Relaxed structures: Pm-3m ScPd3(110) on F-43m ZnSe(110)

1 cell of ScPd3(110) on 1 of ZnSe(110), with [001] along [1-10]; the film is strained by +0.7% and +0.7% in the plane and −0.3% along its normal. The learned potential PET-MAD placed the film on the substrate, for up to three pairs of terminations. DFT then relaxed up to 6 Å on each side of the interface, with the rest of the substrate held and the rest of the film rigid, and the same atoms of each slab alone.

The interface (15 Pd, 5 Sc, 10 Se and 10 Zn atoms), relaxed in r2SCAN+rVV10:
40
Lattice="3.9914 0 0 0 5.6447 0 0 0 46.08" pbc="T T F"
Se 3.988 4.357 6.798
Zn 1.991 3.236 7.43
Zn 0.001 5.633 8.866
Se 1.995 1.408 8.967
Se 0.001 4.252 10.922
Zn 1.997 2.833 10.966
Zn 0 0 12.936
Se 1.996 1.411 12.936
Zn 1.996 2.822 14.931
Se 0 4.234 14.931
Zn 0 0 16.927
Se 1.996 1.411 16.927
Zn 1.996 2.822 18.923
Se 0 4.234 18.923
Se 1.998 1.367 20.866
Zn 0.003 5.611 20.963
Zn 2 2.869 22.765
Se 0.004 4.218 23.012
Se 2.01 1.113 24.568
Zn 0.021 5.214 25.542
Pd 0.022 2.613 25.578
Pd 2.018 4.126 26.897
Sc 2.018 1.36 27.154
Pd 0.023 5.556 28.277
Pd 0.023 2.77 28.351
Pd 2.018 1.297 29.764
Sc 2.019 4.134 29.775
Pd 0.023 2.707 31.115
Pd 0.023 5.516 31.101
Sc 2.018 1.309 32.513
Pd 2.018 4.131 32.513
Pd 0.023 2.72 33.912
Pd 0.023 5.542 33.912
Pd 2.019 1.289 35.297
Sc 2.02 4.13 35.291
Pd 0.024 2.723 36.645
Pd 0.024 5.562 36.735
Sc 2.023 1.326 38.045
Pd 2.021 4.166 37.986
Pd 0.024 2.738 39.288

The strained slab of Pm-3m ScPd3(110) alone (15 Pd and 5 Sc atoms), relaxed in r2SCAN+rVV10:
20
Lattice="3.9914 0 0 0 5.6447 0 0 0 26.88" pbc="T T F"
Pd 0.025 2.622 6.654
Sc 2.021 1.236 7.939
Pd 2.021 4.086 7.931
Pd 0.025 5.511 9.209
Pd 0.025 2.691 9.284
Pd 2.021 1.251 10.642
Sc 2.021 4.082 10.693
Pd 0.025 2.666 12.039
Pd 0.025 5.496 12.029
Sc 2.02 1.259 13.43
Pd 2.02 4.081 13.43
Pd 0.025 2.67 14.829
Pd 0.025 5.493 14.829
Pd 2.021 1.239 16.214
Sc 2.022 4.08 16.208
Pd 0.026 2.674 17.562
Pd 0.026 5.513 17.652
Pd 2.023 4.116 18.902
Sc 2.025 1.276 18.962
Pd 0.026 2.688 20.204

The interface (15 Pd, 5 Sc, 10 Se and 10 Zn atoms), relaxed in r2SCAN+rVV10:
40
Lattice="3.9914 0 0 0 5.6447 0 0 0 46.08" pbc="T T F"
Se 3.988 4.357 6.854
Zn 1.991 3.236 7.487
Zn 0.001 5.633 8.923
Se 1.995 1.408 9.024
Zn 1.997 2.833 11.023
Se 0.001 4.252 10.979
Zn 0 0 12.992
Se 1.996 1.411 12.992
Zn 1.996 2.822 14.988
Se 0 4.234 14.988
Zn 0 0 16.984
Se 1.996 1.411 16.984
Zn 1.996 2.822 18.98
Se 0 4.234 18.98
Se 1.994 1.378 20.929
Zn 3.99 5.616 21.021
Zn 1.993 2.881 22.816
Se 3.988 4.238 23.054
Se 1.991 1.325 24.735
Zn 3.985 5.435 25.309
Pd 1.988 5.428 26.878
Sc 1.988 2.705 26.969
Pd 3.984 1.197 28.195
Pd 3.984 4.028 28.155
Pd 1.988 2.624 29.603
Sc 1.988 5.434 29.666
Pd 3.983 1.231 30.984
Pd 3.983 4.047 30.987
Sc 1.987 2.63 32.386
Pd 1.987 5.453 32.386
Pd 3.983 1.219 33.784
Pd 3.983 4.041 33.784
Pd 1.988 2.634 35.15
Sc 1.991 5.455 35.179
Pd 3.986 1.225 36.524
Pd 3.984 4.042 36.525
Pd 1.991 5.458 37.909
Sc 1.992 2.635 37.968
Pd 3.987 1.239 39.231
Pd 3.985 4.025 39.23

The strained slab of Pm-3m ScPd3(110) alone (15 Pd and 5 Sc atoms), relaxed in r2SCAN+rVV10:
20
Lattice="3.9914 0 0 0 5.6447 0 0 0 25.6" pbc="T T F"
Pd 1.986 5.45 6.65
Sc 1.986 2.629 6.744
Pd 3.981 1.229 7.85
Pd 3.981 4.028 7.85
Pd 1.985 2.627 9.32
Sc 1.986 5.45 9.36
Pd 3.981 1.218 10.699
Pd 3.981 4.037 10.699
Sc 1.985 2.627 12.1
Pd 1.985 5.449 12.1
Pd 3.981 1.215 13.498
Pd 3.981 4.038 13.498
Pd 1.986 2.63 14.864
Sc 1.989 5.452 14.893
Pd 3.983 1.221 16.238
Pd 3.982 4.038 16.239
Pd 1.989 5.454 17.623
Sc 1.99 2.632 17.682
Pd 3.985 1.235 18.945
Pd 3.983 4.021 18.944

The interface (15 Pd, 5 Sc, 10 Se and 10 Zn atoms), relaxed in r2SCAN+rVV10:
40
Lattice="3.9914 0 0 0 5.6447 0 0 0 46.08" pbc="T T F"
Se 3.988 4.357 6.898
Zn 1.991 3.236 7.531
Zn 0.001 5.633 8.967
Se 1.995 1.408 9.068
Se 0.001 4.252 11.023
Zn 1.997 2.833 11.067
Zn 0 0 13.036
Se 1.996 1.411 13.036
Zn 1.996 2.822 15.032
Se 0 4.234 15.032
Zn 0 0 17.028
Se 1.996 1.411 17.028
Zn 1.996 2.822 19.023
Se 0 4.234 19.023
Se 1.994 1.394 20.991
Zn 3.99 5.632 21.046
Zn 1.993 2.902 22.88
Se 3.989 4.253 23.066
Se 1.991 1.412 24.85
Zn 3.985 5.517 25.222
Pd 1.986 2.849 26.817
Pd 1.986 5.551 26.839
Sc 3.982 1.492 28.204
Pd 3.982 4.28 28.206
Pd 1.986 0.058 29.56
Pd 1.986 2.89 29.57
Pd 3.981 1.47 30.947
Sc 3.982 4.301 30.979
Pd 1.986 0.058 32.335
Pd 1.986 2.881 32.335
Sc 3.981 1.47 33.733
Pd 3.981 4.292 33.733
Pd 1.985 0.056 35.119
Pd 1.986 2.885 35.119
Pd 3.982 1.474 36.507
Sc 3.98 4.294 36.494
Pd 1.987 0.073 37.967
Pd 1.986 2.87 37.967
Sc 3.985 1.476 39.103
Pd 3.982 4.293 39.179

The strained slab of Pm-3m ScPd3(110) alone (15 Pd and 5 Sc atoms), relaxed in r2SCAN+rVV10:
20
Lattice="3.9914 0 0 0 5.6447 0 0 0 25.6" pbc="T T F"
Pd 1.981 0.105 6.662
Pd 1.98 2.883 6.662
Sc 3.976 1.494 7.931
Pd 3.976 4.316 7.964
Pd 1.98 0.084 9.351
Pd 1.98 2.903 9.351
Pd 3.976 1.493 10.732
Sc 3.976 4.315 10.715
Pd 1.98 0.081 12.102
Pd 1.98 2.904 12.102
Sc 3.976 1.492 13.5
Pd 3.976 4.315 13.5
Pd 1.979 0.079 14.886
Pd 1.98 2.908 14.886
Pd 3.976 1.497 16.274
Sc 3.975 4.317 16.261
Pd 1.981 0.096 17.734
Pd 1.98 2.893 17.734
Sc 3.979 1.499 18.87
Pd 3.977 4.316 18.946
